Relaxed structures: amorphous SiO2/HfO2 with an oxide layer of 75% In and 25% Po

Each slab has the added oxide between SiO2 below and HfO2 above. Learned potentials melted, quenched and relaxed it. DFT then relaxed only its middle, for up to 12 steps.

A slab (Hf24In6O109Po2Si24), relaxed in r2SCAN:
165
Lattice="10.5 0 0 0 10.5 0 0 0 29" pbc="T T F"
O 4.412 6.795 5.243
O 7.144 5.593 5.344
O 6.762 8.245 5.383
O 9.366 8.758 5.391
O 7.743 0.365 5.577
O 1.712 7.989 5.573
O 9.973 4.476 5.825
O 1.966 5.513 5.779
Si 6.051 6.814 5.758
Si 2.872 6.86 5.964
Si 7.913 9.271 5.972
O 7.751 3.126 6.122
Si 8.308 4.665 6.148
Si 0.274 8.526 6.211
O 5.55 1.588 6.253
Si 7.18 1.645 6.452
Si 0.908 4.649 6.685
O 0.64 10.018 6.702
O 3.124 0.401 6.803
O 1.903 3.441 7.208
Si 4.538 0.977 7.371
O 5.881 6.712 7.37
O 10.245 7.582 7.411
O 8.402 5.485 7.545
O 3.268 7.054 7.541
O 7.734 9.245 7.62
Si 1.796 0.036 7.673
O 4.245 4.676 7.746
O 7.498 1.3 8.03
O 0.429 5.288 8.117
Si 4.544 6.226 8.128
Si 3.195 3.532 8.22
Si 9.655 6.299 8.196
O 5.365 10.351 8.221
O 4.045 2.17 8.329
O 1.057 1.199 8.568
Si 6.973 10.341 8.579
O 2.264 9.379 8.719
O 9.914 9.548 9.52
O 2.746 3.936 9.714
O 4.823 6.476 9.696
O 9.353 6.89 9.678
Si 0.112 0.535 9.775
O 7.343 10.179 10.127
O 9.397 1.457 10.307
Si 2.088 9.245 10.323
Si 10.04 8.161 10.415
O 1.15 7.947 10.601
O 1.233 0.061 10.883
Si 7.991 0.932 11.004
O 3.479 9.099 11.094
Si 3.318 3.713 11.215
Si 5.383 6.064 11.173
O 6.807 1.94 11.275
O 6.973 6.115 11.426
O 3.715 2.184 11.45
O 4.627 4.665 11.537
O 9.467 8.303 11.95
O 2.06 4.152 12.151
O 4.919 7.217 12.237
O 8.53 0.245 12.408
In 5.207 1.489 12.547
Si 3.869 8.408 12.506
In 7.801 7.304 12.875
O 2.621 7.65 13.203
O 4.682 9.502 13.39
In 0.03 9.727 13.39
O 1.986 10.301 13.396
Si 1.708 4.239 13.712
Si 7.862 0.233 13.937
O 6.672 1.31 14.004
O 0.964 5.733 14.023
O 0.425 3.311 14.117
O 7.304 9.165 14.132
O 3.869 1.494 14.325
O 8.484 6.206 14.403
Si 1.66 7.208 14.421
O 3.113 4.347 14.518
Si 2.712 0.384 14.699
O 9.284 0.48 14.734
O 0.413 8.166 14.676
Hf 9.767 5.023 15.256
Hf 5.387 9.143 15.291
O 5.392 7.186 15.488
O 1.513 0.955 15.649
O 8.639 3.433 15.635
Hf 4.401 5.387 15.641
O 2.578 6.894 15.716
O 5.808 3.958 15.795
O 3.488 9.857 15.777
In 5.146 2.007 15.936
Hf 10.334 2.099 15.978
O 6.229 0.208 16.248
O 0.674 3.871 16.468
O 9.193 5.604 17.128
O 3.571 2.115 17.434
Hf 7.598 3.72 17.408
O 3.625 4.98 17.355
Po 7.761 7.339 17.367
O 8.831 1.719 17.455
O 8.782 9.254 17.624
In 2.237 0.292 17.718
In 1.999 7.341 17.697
O 6.557 5.519 17.845
O 6.204 8.853 17.834
O 1.011 9.12 17.793
O 0.849 1.897 17.895
O 6.297 2.184 17.895
Hf 7.399 0.23 18.074
Hf 2.068 3.693 18.072
O 1.225 5.557 18.239
O 3.679 7.644 18.738
O 8.8 3.796 19.05
O 3.712 0.135 19.143
O 8.729 7.191 19.15
Hf 4.73 2.03 19.333
Po 4.909 5.479 19.309
Hf 10.058 5.52 19.328
Hf 10.095 9.111 19.33
Hf 9.937 1.951 19.392
Hf 4.919 8.978 19.431
O 8.752 0.299 19.628
O 3.426 3.538 19.597
O 6.129 0.284 19.771
O 0.727 3.689 19.807
O 0.765 0.269 19.864
O 6.01 3.766 19.868
O 0.637 7.351 19.872
O 5.99 7.232 19.952
O 4.851 2.01 21.519
O 10.105 2.009 21.495
O 4.85 5.509 21.517
O 10.103 5.508 21.495
O 4.85 9.009 21.518
O 10.103 9.008 21.495
O 2.133 2.002 21.704
O 7.378 2.011 21.702
O 2.131 5.504 21.701
O 7.377 5.509 21.703
O 2.132 9.005 21.704
O 7.375 9.01 21.705
Hf 1.018 0.254 21.983
Hf 6.262 0.26 22
Hf 1.018 3.753 21.98
Hf 6.262 3.759 22.001
Hf 1.017 7.255 21.98
Hf 6.262 7.258 22
Hf 3.598 2.003 23.102
Hf 8.855 2.008 23.082
Hf 3.597 5.503 23.099
Hf 8.855 5.507 23.082
Hf 3.598 9.003 23.102
Hf 8.854 9.008 23.082
O 10.147 7.259 23.449
O 2.449 0.253 23.523
O 4.893 0.257 23.474
O 7.707 0.261 23.517
O 10.145 0.258 23.45
O 2.45 3.753 23.517
O 4.893 3.757 23.476
O 7.708 3.76 23.518
O 10.148 3.755 23.451
O 2.45 7.253 23.518
O 4.893 7.255 23.475
O 7.708 7.258 23.517

A slab (Hf24In6O109Po2Si24), relaxed in r2SCAN:
165
Lattice="10.5 0 0 0 10.5 0 0 0 29" pbc="T T F"
O 4.008 6.889 5.252
O 0.987 2.714 5.39
O 1.86 5.415 5.378
O 1.375 8.033 5.436
O 0.278 0.039 5.583
O 5.607 4.732 5.622
O 6.736 7.254 5.637
Si 2.464 6.873 5.849
O 9.162 8.438 5.79
Si 5.41 6.345 5.946
O 5.872 1.86 5.973
Si 0.933 4.253 6.012
O 9.908 4.815 6.117
Si 0.179 8.973 6.089
Si 1.073 1.298 6.242
O 6.916 9.828 6.236
Si 6.163 3.413 6.44
Si 7.649 8.38 6.428
O 2.594 0.757 6.463
O 7.766 3.491 6.458
Si 6.219 0.589 6.97
Si 8.824 4.387 7.258
O 1.383 4.031 7.541
O 5.21 6.527 7.545
O 2.664 7.051 7.469
O 4.829 0.07 7.666
O 0.377 8.959 7.687
O 0.527 1.597 7.772
Si 3.307 0.58 7.918
O 5.564 3.476 7.94
O 8.032 5.595 7.938
O 7.77 8.082 8.038
O 7.292 1.156 8.082
Si 3.836 6.4 8.396
O 3.392 2.081 8.54
Si 0.557 3.048 8.52
O 9.531 3.603 8.498
O 3.46 4.846 8.518
Si 4.21 3.451 8.804
O 2.446 10.055 8.88
Si 8.142 6.778 8.987
Si 1.052 9.319 9.096
O 9.681 6.387 9.509
Si 7.403 1.041 9.773
O 4.255 6.924 9.864
O 1.441 7.989 9.911
O 0.849 3.815 9.985
O 0.134 10.259 10.042
O 7.016 6.711 10.148
O 8.074 10.093 10.152
O 4.476 3.277 10.368
Si 10.382 5.158 10.415
O 5.956 1.15 10.508
O 8.274 2.209 10.527
Si 5.547 6.814 10.884
Si 9.42 9.821 11.053
O 9.117 4.599 11.21
Si 4.716 1.921 11.257
Si 0.888 7.648 11.399
O 3.601 0.79 11.457
O 0.823 6.015 11.454
O 9.854 8.278 11.489
O 5.501 8.165 11.735
Si 8.562 3.205 11.808
O 5.422 5.478 11.831
In 3.917 9.376 12.116
O 9.266 0.111 12.401
O 1.956 8.29 12.445
O 7.224 3.709 12.575
O 4.897 2.762 12.664
Si 5.699 4.198 12.824
O 9.629 2.683 12.892
Po 7.771 6.869 13.8
Po 1.432 3.617 13.904
Hf 9.719 0.946 14.132
O 3.837 9.531 14.111
O 5.371 4.663 14.34
O 0.597 5.197 14.644
O 6.106 7.427 14.615
In 2.009 8.748 14.62
O 8.951 8.087 14.698
O 0.388 10.019 14.74
O 0.598 2.206 15.052
O 8.208 5.415 15.219
O 5.836 1.115 15.322
O 2.863 3.292 15.314
O 8.485 0.325 15.47
In 5.005 2.977 15.562
O 3.159 7.293 15.746
O 0.786 7.75 15.976
In 4.613 10.129 15.977
O 7.214 3.052 16.121
Hf 4.976 6.711 16.169
O 2.627 0.158 16.31
In 10.117 6.034 16.313
Hf 9.741 9.171 16.429
Si 7.634 4.544 16.545
Hf 2.114 1.913 16.942
Hf 7.324 1.11 17.019
O 5.393 8.433 17.038
O 6.245 5.245 17.062
O 4.052 2.67 17.424
O 8.974 4.617 17.441
O 8.987 7.635 17.467
Hf 2.141 7.276 17.623
O 0.317 1.994 17.752
O 5.595 0.448 17.85
O 3.973 6.078 17.856
O 8.86 10.389 17.876
O 0.821 5.864 18.055
O 0.65 8.956 18.122
O 7.787 2.188 18.613
O 3.21 8.612 18.752
O 2.6 1.258 18.954
Hf 5.358 8.958 19.099
Hf 5.546 5.426 19.201
Hf 4.48 1.831 19.268
Hf 9.595 1.892 19.282
O 7.27 8.849 19.323
Hf 9.408 5.443 19.422
O 7.475 5.557 19.36
Hf 9.176 8.868 19.396
In 1.865 9.911 19.57
O 5.107 3.627 19.944
O 10.156 3.677 19.992
O 5.217 7.17 20.028
O 4.978 0.12 20.134
O 10.357 0.1 20.051
O 10.116 7.204 20.062
O 3.751 1.922 21.689
O 9.001 1.925 21.677
O 3.751 5.421 21.689
O 9.005 5.427 21.674
O 3.747 8.929 21.689
O 9.001 8.935 21.675
O 1.033 1.926 21.88
O 6.279 1.923 21.883
O 1.033 5.423 21.877
O 6.279 5.426 21.875
O 1.03 8.927 21.882
O 6.277 8.926 21.876
Hf 5.162 0.175 22.172
Hf 10.416 0.178 22.162
Hf 5.165 3.674 22.169
Hf 10.418 3.674 22.16
Hf 5.164 7.175 22.17
Hf 10.42 7.175 22.158
Hf 2.502 1.922 23.275
Hf 7.756 1.924 23.265
Hf 2.501 5.42 23.273
Hf 7.755 5.426 23.259
Hf 2.5 8.924 23.276
Hf 7.754 8.926 23.261
O 9.05 0.178 23.638
O 3.799 3.67 23.645
O 9.049 3.676 23.631
O 3.799 7.173 23.645
O 9.052 7.178 23.628
O 1.355 0.176 23.696
O 3.798 0.174 23.65
O 6.609 0.173 23.694
O 1.354 3.675 23.696
O 6.609 3.678 23.691
O 1.357 7.172 23.691
O 6.611 7.177 23.689

A slab (Hf24In6O109Po2Si24), relaxed in r2SCAN:
165
Lattice="10.5 0 0 0 10.5 0 0 0 29" pbc="T T F"
O 7.545 0.778 5.112
O 10.329 0.141 5.229
O 1.851 8.677 5.34
O 4.796 1.503 5.456
O 2.276 0.732 5.606
O 6.737 3.185 5.625
O 2.401 5.958 5.558
Si 8.825 0.057 5.841
O 4.416 7.71 5.842
O 8.548 8.969 5.836
Si 6.364 1.635 5.87
Si 1.202 10.078 5.934
O 6.147 5.694 6.036
Si 2.773 7.508 5.994
O 2.776 3.269 6.116
Si 3.366 1.736 6.223
Si 2.027 4.667 6.526
O 0.393 4.509 6.572
Si 6.69 4.343 6.737
O 9.346 6.672 6.777
Si 5.548 6.995 6.798
Si 8.456 7.984 7.102
O 8.212 4.478 7.28
O 6.854 7.806 7.31
O 8.913 0.657 7.373
Si 9.656 5.201 7.388
O 6.475 1.238 7.452
O 0.888 9.844 7.524
O 2.497 7.604 7.593
O 3.584 1.217 7.739
O 5.593 3.934 7.879
O 2.55 5.073 8.014
O 4.798 6.534 8.158
Si 7.773 1.135 8.435
O 9.142 8.653 8.406
Si 3.217 6.475 8.504
Si 0.05 9.358 8.826
O 10.115 5.268 8.935
O 7.717 2.66 8.999
Si 6.204 3.289 9.284
Si 3.892 1.221 9.353
O 5.174 2.132 9.708
O 7.62 0.242 9.768
O 10.449 0.179 9.798
O 0.784 8.313 9.841
O 2.872 6.735 10.047
O 4.158 10.263 10.036
O 2.652 1.864 10.163
O 0.646 3.387 10.309
Si 10.259 4.71 10.418
O 6.424 4.26 10.55
Si 1.497 7.164 10.756
O 0.585 5.904 11.111
Si 1.8 2.726 11.212
O 8.928 4.452 11.231
Si 7.452 0.633 11.366
Si 4.58 9.863 11.605
O 7.59 2.197 11.7
Si 7.502 3.835 11.739
Po 0.273 10.307 11.748
O 4.75 8.268 11.757
O 6.059 0.045 11.896
O 2.576 3.85 12.05
O 8.78 10.447 12.12
O 0.934 1.663 12.168
O 1.62 7.858 12.214
O 3.422 10.404 12.61
O 4.125 5.944 12.801
Si 5.003 7.326 13.107
O 7.235 4.399 13.184
Si 3.047 4.844 13.294
O 6.586 7.178 13.275
O 9.848 7.026 13.487
Si 0.929 7.146 13.572
O 1.663 5.685 13.784
In 8.072 6.081 14.044
O 3.577 3.877 14.435
O 4.38 8.056 14.408
O 1.323 8.318 14.64
In 3.185 9.636 14.568
Po 9.891 1.449 14.704
O 8.25 2.438 14.905
O 0.711 2.845 15.117
O 9.005 5.289 15.776
O 2.138 0.069 16.019
In 0.526 4.676 15.963
O 5.81 5.185 16.115
O 9.605 0.227 16.287
In 7.383 3.737 16.289
Hf 4.165 3.971 16.333
In 0.615 9.17 16.428
O 5.625 2.421 16.474
O 2.414 5.28 16.456
O 0.52 7.487 17.722
O 3.441 2.671 17.782
O 7.811 2.351 17.927
O 3.891 7.631 17.888
O 7.705 7.557 17.895
In 5.862 6.422 17.964
O 4.14 0.011 18.113
Hf 5.89 1.107 18.061
O 0.518 2.173 18.065
O 0.331 4.923 18.076
O 7.611 4.95 18.134
O 7.497 10.344 18.115
O 4.2 5.065 18.197
Hf 2.432 6.283 18.288
O 0.604 10.166 18.271
Hf 2.288 1.067 18.398
Hf 9.225 6.271 18.42
Hf 9.311 1.004 18.458
O 5.718 2.43 19.512
Hf 4.102 8.941 19.541
Hf 0.524 3.547 19.634
Hf 7.485 8.884 19.572
Hf 7.51 3.634 19.675
Hf 4.025 3.656 19.664
O 5.789 7.74 19.654
Hf 0.58 8.781 19.727
O 2.256 7.706 19.802
O 9.347 7.692 19.832
O 9.294 2.443 19.939
O 2.28 2.411 19.957
O 2.278 4.985 19.958
O 9.263 5.002 20.086
O 2.351 10.244 20.056
O 5.816 10.215 20.066
O 9.28 10.228 20.065
O 5.82 4.843 20.16
O 4.048 3.82 21.749
O 7.551 3.822 21.747
O 0.54 9.072 21.744
O 4.049 9.071 21.744
O 7.559 9.072 21.744
O 0.547 3.821 21.751
O 0.547 1.099 21.938
O 4.048 1.096 21.94
O 7.55 1.099 21.935
O 0.546 6.347 21.94
O 4.047 6.346 21.941
O 7.548 6.348 21.936
Hf 2.295 5.231 22.234
Hf 5.798 5.232 22.231
Hf 9.296 5.23 22.231
Hf 2.295 10.485 22.227
Hf 5.801 10.483 22.225
Hf 9.298 10.48 22.229
Hf 0.547 2.565 23.333
Hf 4.049 2.568 23.33
Hf 7.55 2.566 23.329
Hf 0.545 7.819 23.328
Hf 4.048 7.818 23.327
Hf 7.55 7.818 23.327
O 2.298 3.861 23.706
O 5.8 3.86 23.702
O 9.294 3.858 23.705
O 2.294 9.111 23.695
O 5.8 9.111 23.695
O 9.299 9.11 23.707
O 2.297 1.419 23.755
O 5.799 1.419 23.753
O 9.298 1.415 23.756
O 2.296 6.672 23.756
O 5.798 6.67 23.754
O 9.295 6.666 23.756

A slab (Hf24In6O109Po2Si24), relaxed in r2SCAN:
165
Lattice="10.5 0 0 0 10.5 0 0 0 29" pbc="T T F"
O 3.939 5.173 5.321
O 6.318 6.711 5.298
O 8.316 8.392 5.476
O 9.181 1.003 5.618
O 1.421 1.264 5.552
O 1.202 4.577 5.616
O 3.978 0.631 5.753
O 8.992 4.563 5.814
O 10.44 6.802 5.824
O 5.67 9.144 5.785
O 0.269 9.429 5.753
O 6.534 1.057 5.977
Si 5.37 5.598 5.989
Si 0.126 0.5 6.135
O 6.305 4.277 6.146
Si 6.825 8.054 6.059
Si 2.709 4.539 6.208
Si 9.786 8.22 6.183
Si 10.389 5.257 6.297
Si 5.329 0.082 6.427
Si 2.78 1.459 6.421
O 3.137 3.019 6.506
Si 7.97 1.132 6.699
Si 7.769 4.099 6.804
O 8.038 2.604 7.335
O 4.993 6.322 7.39
O 2.613 5.385 7.593
O 0.086 0.824 7.748
O 7.034 8.044 7.688
O 9.595 8.329 7.798
O 8.042 10.459 7.811
O 2.591 0.856 7.922
O 10.423 5.112 7.931
O 5.168 0.045 8.05
O 7.86 4.992 8.154
Si 3.793 6.082 8.433
Si 8.206 8.943 8.377
Si 1.27 0.757 8.849
Si 9.235 4.966 9.023
O 3.204 7.397 9.126
O 4.236 4.954 9.524
O 1.056 9.947 9.729
Si 5.155 10.364 9.683
O 1.232 2.057 9.838
O 9.727 3.727 9.914
O 8.322 8.766 9.998
O 9.052 6.201 10.086
O 6.569 0.307 10.315
O 3.961 0.782 10.284
O 4.988 8.775 10.287
O 1.776 4.598 10.524
Si 0.673 3.373 10.577
Si 3.679 7.844 10.621
Si 3.347 4.913 10.881
Si 9.124 7.595 10.86
O 0.151 7.986 11.137
Si 1.135 9.292 11.21
O 2.632 8.751 11.386
O 3.681 6.424 11.48
O 3.826 3.754 11.91
In 7.212 9.81 11.961
In 4.262 1.53 12.102
O 0.369 3.127 12.143
O 8.314 7.735 12.293
O 0.773 10.26 12.415
O 8.323 3.94 12.737
O 5.338 10.34 12.853
O 8.173 0.646 13.104
Si 9.823 3.623 13.284
O 2.671 1.745 13.574
O 5.119 2.609 13.785
O 10.357 5.002 13.96
In 9.168 6.684 14.008
O 3.092 9.481 13.954
In 6.887 4.135 14.124
O 5.294 8.056 14.053
Si 4.714 9.557 14.147
Po 3.451 3.78 14.163
O 9.806 2.317 14.335
Po 1.565 0.193 14.403
O 5.08 5.081 14.386
Si 8.508 1.291 14.52
O 10.398 8.05 14.957
O 7.387 2.37 15.139
O 7.502 6.006 15.124
Hf 5.185 6.781 15.515
O 5.22 10.208 15.523
O 8.636 0.147 15.648
In 5.568 1.639 15.927
O 3.829 2.981 16.033
O 3.348 6.605 16.041
O 2.453 0.19 16.295
Si 10.35 8.18 16.547
O 8.783 8.074 17.11
O 5.994 7.481 17.19
In 7.819 6.262 17.398
O 0.813 7.209 17.439
O 0.094 9.58 17.36
O 7.119 1.451 17.628
O 6.847 4.358 17.56
Hf 8.508 10.262 17.613
O 4.551 1.359 17.837
O 9.388 4.846 17.829
O 9.61 1.489 17.855
O 4.375 4.969 17.869
Hf 3.331 3.21 18.013
Hf 2.96 6.478 18.046
O 3.705 8.431 18.102
Hf 3.082 10.359 18.105
Hf 8.337 3.1 18.226
O 1.847 4.576 18.166
O 2.042 1.779 18.587
O 6.873 9.816 18.895
Hf 5.563 8.192 19.15
Hf 5.904 1.182 19.35
Hf 5.787 4.839 19.341
Hf 0.258 5.125 19.303
Hf 0.404 8.305 19.328
Hf 0.362 1.161 19.379
O 6.873 6.548 19.365
O 1.635 9.946 19.479
O 7.034 3.01 19.733
O 1.66 6.723 19.662
O 9.533 10.039 19.706
O 4.402 3.107 19.752
O 9.896 3.141 19.762
O 4.356 6.544 19.774
O 9.607 6.733 19.793
O 4.494 10.181 19.798
O 0.298 1.345 21.438
O 5.549 1.346 21.44
O 0.299 4.855 21.435
O 5.549 4.851 21.439
O 0.3 8.352 21.436
O 5.55 8.352 21.439
O 3.022 1.355 21.633
O 8.271 1.356 21.633
O 3.022 4.855 21.634
O 8.27 4.855 21.631
O 3.022 8.354 21.632
O 8.273 8.353 21.632
Hf 4.136 3.105 21.926
Hf 9.385 3.106 21.922
Hf 4.137 6.606 21.923
Hf 9.387 6.605 21.92
Hf 4.137 10.104 21.922
Hf 9.387 10.105 21.92
Hf 1.551 1.352 23.022
Hf 6.801 1.352 23.024
Hf 1.55 4.854 23.021
Hf 6.802 4.854 23.024
Hf 1.551 8.353 23.021
Hf 6.803 8.353 23.023
O 0.258 3.106 23.391
O 2.699 3.104 23.449
O 5.508 3.104 23.397
O 7.949 3.106 23.449
O 0.258 6.606 23.393
O 2.699 6.604 23.447
O 5.508 6.608 23.395
O 7.95 6.602 23.448
O 0.258 10.104 23.393
O 2.698 10.104 23.446
O 5.509 10.105 23.395
O 7.95 10.103 23.446

A slab (Hf24In6O109Po2Si24), relaxed in r2SCAN:
165
Lattice="10.5 0 0 0 10.5 0 0 0 29" pbc="T T F"
O 1.486 5.811 5.111
O 1.448 0.438 5.404
O 2.027 2.975 5.367
O 0.643 8.482 5.467
O 9.312 0.175 5.785
O 3.98 1.221 5.782
Si 1.259 4.335 5.824
O 6.756 0.891 5.947
O 10.128 4.132 5.863
Si 1.515 7.2 6.02
O 5.111 9.277 6.028
Si 0.287 9.986 6.026
Si 2.407 1.551 6.1
O 3.102 7.544 6.233
Si 5.26 0.381 6.353
Si 8.188 0.898 6.759
Si 4.492 8.036 6.911
O 7.865 5.227 7.04
O 8.543 2.497 7.086
Si 9.067 4.085 7.119
O 5.612 6.841 7.107
O 1.867 4.511 7.327
O 0.76 6.857 7.426
O 0.387 9.993 7.65
O 2.063 1.444 7.731
Si 6.961 6.324 7.906
O 5.217 0.581 7.953
O 8.077 10.421 8.105
Si 0.943 5.465 8.247
O 7.754 7.709 8.338
O 10.018 4.666 8.37
O 4.125 8.691 8.368
Si 0.948 0.635 8.651
Si 7.739 9.172 9.038
Si 4.861 9.972 9.061
O 10.387 1.744 9.165
O 6.507 5.474 9.218
O 1.457 5.749 9.749
O 6.273 9.424 9.667
O 1.508 10.489 9.998
O 8.879 9.338 10.175
O 3.985 10.301 10.373
O 2.384 8.079 10.557
Si 6.859 5.104 10.773
O 7.203 3.47 10.909
Si 2.588 9.641 10.855
In 0.045 2.273 11.048
Si 1.444 6.827 10.984
O 8.131 6.104 11.075
O 10.432 7.341 11.284
O 7.887 0.842 11.562
Si 8.796 9.981 11.652
O 5.667 5.412 11.773
O 10.26 0.035 12.121
Si 7.747 2.431 12.058
Si 9.058 6.967 12.079
O 2.035 6.136 12.283
O 9.248 2.987 12.371
O 8.347 8.56 12.45
O 2.292 9.912 12.43
O 1.493 1.923 12.495
Si 1.123 0.366 13.008
O 6.847 2.401 13.397
O 9.251 6.26 13.453
O 3.434 4.422 13.666
In 5.43 5.31 13.764
Si 2.393 5.697 13.81
O 5.716 10.29 13.984
O 5.847 7.27 14.343
Hf 7.203 8.914 14.338
In 1.581 2.94 14.396
O 1.068 4.972 14.458
O 8.527 10.48 14.459
O 0.952 0.515 14.579
O 2.994 6.878 14.707
O 7.259 4.494 14.774
Si 6.892 2.925 14.943
In 9.445 4.79 14.882
O 10.135 2.772 15.166
O 5.34 2.833 15.478
O 8.416 7.973 15.5
Po 4.858 0.248 15.753
Hf 9.618 0.853 15.792
O 3.561 9.184 15.77
O 4.589 5.231 15.899
O 7.745 2.103 16.026
O 2.866 2.745 15.963
Hf 4.593 7.38 15.986
Si 4.183 3.72 16.247
O 6.136 9.159 16.223
O 10.303 9.195 16.333
O 9.231 5.934 16.571
Si 9.565 7.604 16.598
O 0.773 0.871 17.438
Po 1.681 9.354 17.355
O 0.582 7.296 17.524
O 5.983 7.01 17.592
O 8.725 0.543 17.782
O 6.003 0.73 17.778
O 3.415 7.381 17.791
O 3.331 0.539 17.934
O 3.838 3.725 17.858
O 6.341 4.023 17.896
O 1.167 4.053 17.976
O 8.641 7.762 18.022
In 7.323 9.397 18.009
O 8.782 3.886 18.105
Hf 2.2 2.28 18.23
Hf 7.505 5.679 18.171
Hf 7.4 2.29 18.274
In 2.108 5.847 18.276
O 0.727 9.315 19.25
Hf 4.794 7.457 19.434
Hf 4.689 0.413 19.469
Hf 10.006 0.532 19.461
Hf 10.196 4.053 19.48
O 5.924 9.172 19.454
Hf 4.998 4.034 19.555
Hf 10.05 7.567 19.555
O 0.715 2.207 19.654
O 5.982 2.245 19.751
O 6.088 5.77 19.759
O 8.71 5.839 19.845
O 0.684 5.881 19.803
O 8.667 2.116 19.923
O 3.414 2.26 19.913
O 3.527 5.671 19.887
O 3.534 9.196 19.973
O 8.787 9.337 19.984
O 4.618 0.495 21.598
O 9.865 0.505 21.586
O 4.622 3.998 21.596
O 9.867 4.002 21.59
O 4.622 7.49 21.601
O 9.869 7.499 21.591
O 2.091 0.49 21.782
O 7.337 0.505 21.79
O 2.092 3.99 21.784
O 7.34 4.007 21.795
O 2.096 7.489 21.789
O 7.34 7.502 21.793
Hf 3.208 2.242 22.076
Hf 8.453 2.255 22.075
Hf 3.21 5.738 22.079
Hf 8.455 5.754 22.079
Hf 3.208 9.241 22.081
Hf 8.453 9.254 22.073
Hf 0.618 0.493 23.17
Hf 5.869 0.5 23.184
Hf 0.619 3.99 23.174
Hf 5.869 4 23.186
Hf 0.62 7.491 23.175
Hf 5.871 7.498 23.188
O 9.825 2.25 23.546
O 9.822 9.254 23.544
O 1.767 2.239 23.597
O 4.575 2.25 23.553
O 7.018 2.251 23.606
O 1.764 5.738 23.598
O 4.572 5.742 23.561
O 9.823 5.748 23.552
O 7.017 5.754 23.612
O 1.763 9.24 23.598
O 4.572 9.247 23.559
O 7.015 9.252 23.603

A slab (Hf24In6O109Po2Si24), relaxed in r2SCAN:
165
Lattice="10.5 0 0 0 10.5 0 0 0 29" pbc="T T F"
O 1.109 0.936 5.139
O 3.78 10.468 5.06
O 9.047 0.356 5.35
O 6.567 9.819 5.319
O 8.426 7.992 5.477
Si 2.573 0.771 5.82
Si 8.095 9.594 5.851
Si 10.237 1.318 5.974
O 10.096 2.97 5.984
O 6.473 6.124 5.976
Si 5.128 10.182 5.984
O 3.135 2.263 6.158
O 8.878 5.301 6.223
Si 7.968 6.648 6.333
O 5.051 3.951 6.504
O 5.435 1.147 6.666
Si 9.962 4.317 6.946
O 4.681 8.892 6.87
Si 4.541 2.48 6.954
Si 5.628 5.337 7.127
O 0.673 5.413 7.226
O 2.347 10.496 7.255
O 10.433 0.871 7.529
O 8.275 9.634 7.464
O 2.32 7.533 7.644
O 4.578 6.407 7.734
O 7.896 7.128 7.902
Si 3.906 7.888 7.883
Si 0.96 6.769 8.12
O 10.276 7.886 8.107
O 6.603 4.826 8.325
Si 1.273 0.52 8.36
O 9.624 3.639 8.393
Si 8.754 8.41 8.416
O 4.354 2.448 8.561
O 1.85 1.836 9.132
O 2.631 4.338 9.251
Si 3.097 2.796 9.497
O 4.026 8.126 9.505
O 1.029 9.906 9.487
O 0.915 6.409 9.65
Si 6.886 4.745 9.912
Si 9.717 3.706 10.023
O 8.384 8.691 9.967
Si 1.791 5.247 10.293
O 6.144 3.411 10.447
O 8.455 4.65 10.372
O 9.638 2.253 10.694
O 6.316 6.031 10.693
O 0.576 4.276 10.816
O 3.597 2.718 11.032
Si 3.511 7.64 10.993
Si 1.134 9.579 11.082
O 2.809 6.137 11.156
O 2.504 8.829 11.411
O 10.423 8.608 11.522
Si 8.849 9.043 11.496
Si 5.064 3.176 11.632
O 8.734 0.142 11.714
O 0.868 0.509 11.847
Si 9.878 1.246 11.953
O 4.685 7.415 12.083
Si 5.656 6.087 12.193
O 4.893 4.618 12.377
O 5.586 1.91 12.465
O 8.138 8.432 12.802
O 9.806 1.942 13.4
O 6.645 6.274 13.399
Po 0.125 4.065 13.718
In 8.6 6.622 13.808
O 0.067 6.079 13.887
O 2.912 9.639 13.939
Si 5.642 1.468 14.035
O 8.507 4.355 13.965
O 5.804 10.374 14.301
O 7.023 2.164 14.563
Po 2.414 0.898 14.671
O 4.252 1.984 14.665
Si 7.412 3.662 15.046
In 7.428 9.291 14.961
O 6.087 4.457 15.343
In 4.182 8.884 15.399
O 0.554 0.162 15.537
O 0.577 3.289 15.484
O 8.865 7.821 15.545
O 5.986 7.954 15.624
In 9.681 1.721 15.91
O 8.414 0.071 16.318
O 8.373 3.432 16.335
In 5.393 6.062 16.293
O 3.511 7.079 16.285
In 10.462 8.869 16.317
O 3.234 0.09 16.353
O 1.48 8.606 17.757
O 6.872 5.625 17.933
O 9.557 1.875 18.087
O 1.757 2.001 18.1
O 4.278 5.278 18.065
O 7.045 1.913 18.226
O 4.244 2.002 18.248
O 1.748 5.356 18.151
O 6.951 8.893 18.178
O 9.453 8.861 18.194
O 9.384 5.479 18.268
Hf 2.89 7.129 18.275
O 4.09 8.971 18.258
Hf 3.036 0.319 18.394
Hf 8.185 3.695 18.401
Hf 8.095 0.157 18.459
Hf 2.886 3.667 18.58
Hf 8.116 7.188 18.568
O 1.464 0.067 19.705
Hf 0.342 1.885 19.651
Hf 5.627 1.947 19.701
Hf 0.339 5.419 19.669
Hf 5.54 5.453 19.688
Hf 0.348 8.856 19.69
Hf 5.524 8.929 19.687
O 6.71 3.785 19.825
O 6.665 0.15 19.943
O 1.459 7.182 19.885
O 1.452 3.648 20.003
O 4.153 7.1 20.035
O 6.709 7.15 20.005
O 4.182 0.218 20.137
O 9.423 0.177 20.094
O 9.431 3.589 20.064
O 4.169 3.732 20.169
O 9.416 7.203 20.159
O 0.064 1.918 21.798
O 5.317 1.918 21.804
O 0.067 5.414 21.796
O 5.316 5.42 21.804
O 0.066 8.915 21.798
O 5.32 8.915 21.802
O 2.792 1.921 22
O 8.037 1.919 21.992
O 2.79 5.422 21.998
O 8.039 5.422 21.991
O 2.789 8.922 22
O 8.041 8.919 21.992
Hf 3.905 0.171 22.291
Hf 9.155 0.171 22.28
Hf 3.906 3.672 22.289
Hf 9.154 3.67 22.278
Hf 3.903 7.173 22.29
Hf 9.156 7.17 22.279
Hf 1.318 1.919 23.384
Hf 6.571 1.918 23.386
Hf 1.317 5.418 23.384
Hf 6.573 5.42 23.385
Hf 1.316 8.919 23.386
Hf 6.573 8.916 23.386
O 0.025 0.169 23.753
O 2.465 0.171 23.815
O 5.279 0.169 23.761
O 7.721 0.169 23.807
O 0.024 3.67 23.752
O 2.466 3.67 23.812
O 5.278 3.672 23.761
O 7.719 3.67 23.804
O 0.024 7.17 23.753
O 2.464 7.17 23.813
O 5.277 7.175 23.76
O 7.721 7.168 23.809
